Relaxed surfaces of Sc2SiO5 (C2/c)

Miller indices refer to the conventional cell with roughly a = 13.7 Å, b = 6.4 Å, c = 10.0 Å, beta = 121.1°. A slab's termination, or an adsorbate's site, needn't be the most stable one. Unless it was free, the lattice is the bulk crystal's, which may come from another functional.

A (10-1) slab (60 O, 24 Sc and 12 Si atoms), relaxed in r2SCAN:
96
Lattice="6.4254 0 0 0 12.071 0 0 0 29.126" pbc="T T F"
O 4.649 2.106 7.607
O 3.848 4.749 7.564
O 4.99 8.142 7.607
O 5.79 10.785 7.564
Sc 4.607 0.198 8.12
Sc 5.031 6.233 8.12
Si 4.008 3.367 8.39
Si 5.63 9.402 8.39
O 0.495 5.688 8.466
O 2.718 11.723 8.466
O 2.611 2.898 9.133
O 0.602 8.934 9.133
Sc 0.734 3.822 9.313
Sc 2.479 9.857 9.313
O 5.059 3.82 9.608
O 4.579 9.855 9.608
O 0.487 1.711 9.91
O 2.725 7.746 9.91
Sc 2.384 0.888 10.088
Sc 0.829 6.924 10.088
O 4.469 0.755 10.162
O 5.169 6.791 10.162
Si 5.787 1.264 10.989
O 0.743 4.865 10.959
Si 3.852 7.299 10.989
O 2.47 10.901 10.959
Sc 4.839 4.433 11.599
Sc 4.799 10.468 11.599
O 3.382 5.945 11.748
O 6.256 11.98 11.748
O 5.464 2.439 12.045
O 4.174 8.474 12.045
O 2.216 1.155 12.234
O 0.996 7.19 12.234
O 3.043 3.673 12.587
O 0.17 9.709 12.587
Sc 1.595 5.207 12.74
Sc 1.618 11.243 12.74
Si 2.592 2.297 13.321
O 5.844 4.718 13.312
Si 0.62 8.332 13.321
O 3.794 10.754 13.312
Sc 5.687 2.626 14.124
Sc 3.951 8.661 14.124
O 3.754 1.806 14.334
O 1.339 2.727 14.279
O 5.884 7.842 14.334
O 1.874 8.762 14.279
O 5.884 0.61 14.792
O 1.339 5.725 14.847
O 3.754 6.645 14.792
O 1.874 11.76 14.847
Sc 5.687 5.825 15.002
Sc 3.951 11.861 15.002
Si 0.62 0.119 15.805
O 5.844 3.733 15.814
Si 2.592 6.155 15.805
O 3.794 9.769 15.814
Sc 1.595 3.244 16.386
Sc 1.618 9.279 16.386
O 3.043 4.778 16.539
O 0.17 10.813 16.539
O 0.996 1.261 16.892
O 2.216 7.297 16.892
O 5.464 6.012 17.081
O 4.174 12.048 17.081
O 3.382 2.506 17.378
O 6.256 8.542 17.378
Sc 4.839 4.019 17.527
Sc 4.799 10.054 17.527
Si 3.852 1.152 18.137
Si 5.787 7.187 18.137
O 0.743 3.586 18.167
O 2.47 9.621 18.167
Sc 0.829 1.528 19.038
O 5.169 1.66 18.964
Sc 2.384 7.563 19.038
O 4.469 7.696 18.964
O 2.725 0.705 19.216
O 0.487 6.741 19.216
O 5.059 4.632 19.518
O 4.579 10.667 19.518
Sc 0.734 4.629 19.813
Sc 2.479 10.665 19.813
O 2.611 5.553 19.993
O 0.602 11.589 19.993
O 0.495 2.763 20.66
Si 4.008 5.084 20.736
O 2.718 8.799 20.66
Si 5.63 11.12 20.736
Sc 5.031 2.218 21.006
Sc 4.607 8.253 21.006
O 4.99 0.31 21.519
O 4.649 6.345 21.519
O 3.848 3.702 21.562
O 5.79 9.738 21.562

A (110) slab (40 O, 16 Sc and 8 Si atoms), relaxed in r2SCAN:
64
Lattice="7.5505 0 0 -2.9036 8.8153 0 0 0 25.566" pbc="T T F"
O 0.083 5.366 7.64
O 4.91 0.499 7.922
O 2.969 6.657 7.876
O 2.269 3.636 8.014
O 1.85 0.111 8.151
Si 0.75 4.104 8.354
Sc 3.339 1.57 8.46
O -0.125 2.749 8.606
Sc 3.716 5.007 8.656
Sc -0.648 6.968 8.732
Si 2.484 7.97 8.679
O 4.394 3.072 9.467
O 5.479 5.608 9.474
Sc 0.615 0.862 9.577
O 1.136 7.598 9.598
O 3.726 8.288 9.723
O 0.609 4.681 10.014
Sc 6.166 3.586 10.114
O 2.495 1.459 10.347
O 3.055 5.465 10.532
O -1.348 7.852 10.644
O -0.484 1.903 11.099
Sc 4.546 6.892 11.12
Si 1.612 5.176 11.21
Sc 0.426 8.331 11.417
Sc 3.401 2.715 11.614
O 4.663 1.065 11.902
O 5.177 3.878 11.912
O 1.104 6.442 12.048
O 1.823 3.953 12.245
Si 6.253 1.105 12.251
O 3.868 8.397 12.503
O 4.944 6.183 13.063
O 2.342 1.812 13.321
Si 5.462 4.66 13.315
O 0.157 8.138 13.518
O 6.538 1.887 13.654
O -0.498 4.699 13.664
Sc 0.764 3.05 13.952
Sc 0.836 6.249 14.149
Si 2.553 0.588 14.356
Sc 4.266 7.688 14.446
O 4.649 3.861 14.467
O 2.609 6.728 14.922
O 1.11 0.299 15.034
O 1.67 4.306 15.219
Sc 5.549 2.179 15.452
O 3.556 1.084 15.552
O 5.086 6.292 15.843
Sc 3.55 4.903 15.989
O 0.125 6.983 15.968
O 6.236 0.157 16.092
O -0.229 2.692 16.099
Sc 1.91 7.612 16.834
Sc 0.449 0.758 16.91
Si -1.223 6.61 16.887
O 4.29 3.016 16.96
Sc 0.826 4.194 17.106
Si 3.415 1.661 17.212
O 2.315 5.654 17.415
O 1.896 2.129 17.552
O -0.746 5.265 17.644
O -1.708 7.923 17.69
O 4.082 0.399 17.926

A (11-1) slab (40 O, 16 Sc and 8 Si atoms), relaxed in r2SCAN:
64
Lattice="7.5505 0 0 -0.1696 9.2796 0 0 0 25.3309" pbc="T T F"
O 2.047 1.953 7.635
O 4.844 0.285 7.948
O 4.601 6.732 7.904
Sc 1.531 3.911 7.996
O 0.588 5.667 8.214
Sc 4.025 2.04 8.329
O 2.422 8.303 8.365
Si 4.032 8.153 8.454
O 3.284 4.084 8.78
Sc 1.424 0.434 8.974
O 5.797 3.222 8.97
Sc 4.925 5.264 9.166
Si 0.425 6.409 9.638
O 0.105 8.011 9.699
O 0.851 3.394 9.797
O 7.181 1.133 10.007
O 3.071 1.432 9.974
Si 6.919 2.733 10.068
O 4.385 7.993 10.091
O 6.601 5.795 10.354
O 1.694 6.077 10.641
Sc 6.136 8.671 11.002
Sc 2.392 4.119 11.05
O 4.117 5.151 11.125
Si 3.413 1.134 11.538
O 6.554 3.218 11.564
Sc 3.246 7.182 11.62
O 4.98 0.902 11.815
O 2.349 9.121 11.9
Sc 5.89 5.169 12.202
O 2.896 2.467 12.313
O 5.057 7.185 12.534
O 6.971 9.1 12.797
O 1.751 4.538 13.018
Sc 6.307 1.836 13.129
O 2.128 7.164 13.431
O 7.218 6.103 13.516
Sc 1.231 9.102 13.711
O 5.644 3.787 13.767
Si 1.233 5.872 13.793
O 0.53 1.855 14.206
Sc 2.255 2.887 14.281
Sc 5.892 7.614 14.328
O 2.953 0.928 14.69
O 5.596 1.21 14.976
O 0.092 8.291 15.24
Si 5.278 4.272 15.263
O 5.016 5.872 15.324
O 1.576 5.573 15.357
O 3.796 3.611 15.534
O 4.372 8.274 15.632
Si 4.222 0.596 15.693
Sc 7.272 1.742 16.165
O 6.4 3.783 16.361
Sc 3.223 6.571 16.357
O 1.363 2.921 16.551
Si 0.445 8.131 16.877
Sc 0.622 4.965 17.002
O 2.055 7.982 16.966
O 4.059 1.338 17.117
Sc 3.116 3.094 17.335
O 0.046 0.273 17.427
O 7.354 6.72 17.382
O 2.6 5.052 17.696
